Relaxed structures: Pm-3m TiRe(110) on P4/nmm LaSF(001)

6 cells of TiRe(110) on 5 of LaSF(001), with [001] along [120]; the film is strained by +3.1% and −2.8% in the plane and +0.4% along its normal. The learned potential PET-MAD placed the film on the substrate, for up to three pairs of terminations. DFT then relaxed up to 6 Å on each side of the interface, with the rest of the substrate held and the rest of the film rigid, and the same atoms of each slab alone.

The interface (30 F, 30 La, 36 Re, 30 S and 36 Ti atoms), relaxed in r2SCAN+rVV10:
162
Lattice="4.0386 8.0772 0 -8.0772 4.0386 0 0 0 46.08" pbc="T T F"
S -6.056 4.04 7.114
S -2.017 4.04 7.114
S -6.056 8.078 7.114
S -2.017 8.078 7.114
S 2.022 8.078 7.114
La 0.004 2.014 8.009
La -4.034 6.053 8.009
La 0.004 6.053 8.009
La -4.034 10.092 8.009
La 0.004 10.092 8.009
F -2.017 2.016 9.625
F -4.033 4.034 9.627
F 0.006 4.034 9.627
F -6.055 6.054 9.625
F -2.017 6.054 9.625
F 2.022 6.054 9.625
F -4.033 8.072 9.627
F 0.006 8.072 9.627
F -2.017 10.093 9.625
F -4.033 12.111 9.627
La -6.056 4.037 11.231
La -2.017 4.037 11.231
La -6.056 8.076 11.231
La -2.017 8.076 11.231
La 2.022 8.076 11.231
S -4.039 2.019 12.054
S 0 2.019 12.054
S -4.039 6.058 12.054
S 0 6.058 12.054
S -4.039 10.097 12.054
S -6.058 4.039 14.16
S -2.019 4.039 14.16
S 2.019 4.039 14.16
S -2.019 8.077 14.16
S 2.019 8.077 14.16
La -4.039 2.019 14.982
La 0 2.019 14.982
La -4.039 6.058 14.982
La 0 6.058 14.982
La -4.039 10.097 14.982
F 0 0 16.573
F -2.019 2.019 16.573
F -4.039 4.039 16.573
F 0 4.039 16.573
F -6.058 6.058 16.573
F -2.019 6.058 16.573
F 2.019 6.058 16.573
F -4.039 8.077 16.573
F 0 8.077 16.573
F -2.019 10.096 16.573
La -6.058 4.039 18.165
La -2.019 4.039 18.165
La 2.019 4.039 18.165
La -2.019 8.077 18.165
La 2.019 8.077 18.165
S -4.039 2.019 18.987
S 0 2.019 18.987
S -4.039 6.058 18.987
S 0 6.058 18.987
S -4.039 10.097 18.987
S -6.058 4.039 21.092
S -2.019 4.039 21.092
S 2.019 4.039 21.092
S -2.019 8.077 21.092
S 2.019 8.077 21.092
La 0 2.019 21.848
La -4.038 6.073 21.922
La -0.018 6.107 21.906
La -4.02 10.046 21.906
La 0 10.08 21.922
F 2.02 6.057 23.437
F -1.953 2.077 23.5
F -8.006 4.008 23.524
F -4.038 4.038 23.537
F -0.068 4.069 23.526
F -6.124 5.997 23.502
F -4.08 8.031 23.49
F 0.044 8.121 23.49
F -2.008 6.12 23.619
F -2.029 10.031 23.618
La 1.915 4.006 24.961
La 2.128 8.108 24.96
La -6.044 3.894 25.071
La -2.032 4.179 25.07
La -2.017 8.075 25.576
S 0.314 6.277 26.041
S -4.344 9.876 26.038
S -3.739 2.001 26.06
S -4.335 6.071 26.064
S -0.003 2.019 26.227
Re 2.024 6.054 27.927
Re -0.652 0.653 28.056
Re -4.796 2.7 28.084
Ti -2.053 2.96 28.109
Re 0.66 3.376 28.057
Ti -6.015 5.107 28.112
Re -3.271 5.368 28.084
Ti -0.701 5.632 28.117
Ti -4.712 7.779 28.068
Ti 0.682 8.367 28.066
Ti -3.328 10.513 28.117
Re -2.015 8.072 28.308
Re -2.686 1.655 30.227
Re -5.382 6.412 30.228
Re 0.021 7.038 30.231
Re -4.05 9.107 30.231
Ti 0.005 2.014 30.268
Re -6.732 3.733 30.255
Ti -4.033 4.033 30.262
Re -1.335 4.334 30.254
Ti 1.358 4.726 30.255
Ti -2.682 6.702 30.317
Ti 2.69 7.38 30.255
Ti -1.347 9.442 30.317
Ti -2.013 3.02 32.444
Ti -6.055 5.047 32.444
Ti -0.663 5.714 32.441
Re 2.024 6.053 32.448
Ti -4.706 7.741 32.442
Ti 0.676 8.404 32.442
Ti -3.367 10.431 32.441
Re -0.672 0.664 32.454
Re -4.705 2.689 32.465
Re 0.681 3.365 32.454
Re -3.363 5.379 32.465
Re -2.015 8.072 32.474
Re -2.688 1.678 34.622
Ti 0.003 2.016 34.628
Re -6.727 3.697 34.622
Ti -4.035 4.035 34.628
Re -1.342 4.37 34.622
Ti 1.35 4.708 34.628
Re -5.38 6.389 34.622
Ti -2.689 6.727 34.628
Re 0.004 7.062 34.622
Ti 2.696 7.4 34.628
Re -4.034 9.082 34.622
Ti -1.343 9.42 34.628
Re -0.672 0.67 36.839
Re -4.71 2.689 36.839
Ti -2.019 3.027 36.778
Re 0.674 3.362 36.839
Ti -6.057 5.047 36.778
Re -3.364 5.381 36.839
Ti -0.672 5.72 36.778
Re 2.021 6.054 36.839
Ti -4.711 7.739 36.778
Re -2.018 8.074 36.839
Ti 0.674 8.412 36.778
Ti -3.365 10.431 36.778
Re -2.696 1.68 38.915
Re -6.735 3.7 38.915
Re -1.35 4.373 38.915
Re -5.389 6.392 38.915
Re -0.004 7.065 38.915
Re -4.043 9.084 38.915
Ti -0.001 2.017 38.962
Ti -4.04 4.036 38.962
Ti 1.345 4.709 38.962
Ti -2.694 6.729 38.962
Ti 2.691 7.402 38.962
Ti -1.347 9.421 38.962

The strained slab of Pm-3m TiRe(110) alone (36 Re and 36 Ti atoms), relaxed in r2SCAN+rVV10:
72
Lattice="4.0386 8.0772 0 -8.0772 4.0386 0 0 0 24" pbc="T T F"
Re -0.669 0.655 6.61
Re -4.703 2.683 6.608
Ti -2.004 3.015 6.641
Re 0.682 3.358 6.607
Ti -6.056 5.042 6.641
Re -3.361 5.368 6.607
Ti -0.669 5.712 6.64
Re 2.03 6.051 6.608
Ti -4.7 7.728 6.64
Re -2.006 8.076 6.61
Ti 0.682 8.403 6.644
Ti -3.356 10.422 6.644
Re -2.683 1.673 8.753
Ti 0.009 2.01 8.766
Re -6.723 3.693 8.753
Ti -4.03 4.029 8.765
Re -1.337 4.365 8.752
Ti 1.355 4.702 8.767
Re -5.376 6.385 8.752
Ti -2.684 6.72 8.762
Re 0.008 7.056 8.752
Ti 2.701 7.393 8.768
Re -4.03 9.076 8.753
Ti -1.337 9.414 8.768
Re -0.664 0.664 10.946
Re -4.703 2.683 10.947
Ti -2.011 3.019 10.943
Re 0.681 3.356 10.946
Ti -6.05 5.038 10.943
Re -3.357 5.376 10.945
Ti -0.665 5.712 10.943
Re 2.028 6.048 10.947
Ti -4.703 7.731 10.943
Re -2.011 8.066 10.946
Ti 0.681 8.404 10.943
Ti -3.357 10.423 10.943
Re -2.684 1.673 13.112
Ti 0.008 2.011 13.118
Re -6.722 3.692 13.112
Ti -4.031 4.03 13.118
Re -1.338 4.365 13.112
Ti 1.354 4.703 13.118
Re -5.376 6.384 13.112
Ti -2.685 6.722 13.118
Re 0.009 7.057 13.112
Ti 2.7 7.395 13.118
Re -4.03 9.077 13.112
Ti -1.339 9.415 13.118
Re -0.667 0.665 15.33
Re -4.706 2.684 15.33
Ti -2.014 3.022 15.268
Re 0.679 3.357 15.33
Ti -6.053 5.042 15.268
Re -3.36 5.376 15.33
Ti -0.668 5.715 15.268
Re 2.025 6.049 15.33
Ti -4.707 7.734 15.268
Re -2.014 8.069 15.33
Ti 0.678 8.407 15.268
Ti -3.361 10.426 15.268
Re -2.692 1.675 17.405
Re -6.731 3.695 17.405
Re -1.346 4.368 17.405
Re -5.385 6.387 17.405
Re 0 7.06 17.405
Re -4.038 9.079 17.405
Ti 0.003 2.012 17.453
Ti -4.036 4.031 17.453
Ti 1.349 4.705 17.453
Ti -2.689 6.724 17.453
Ti 2.695 7.397 17.453
Ti -1.343 9.416 17.453
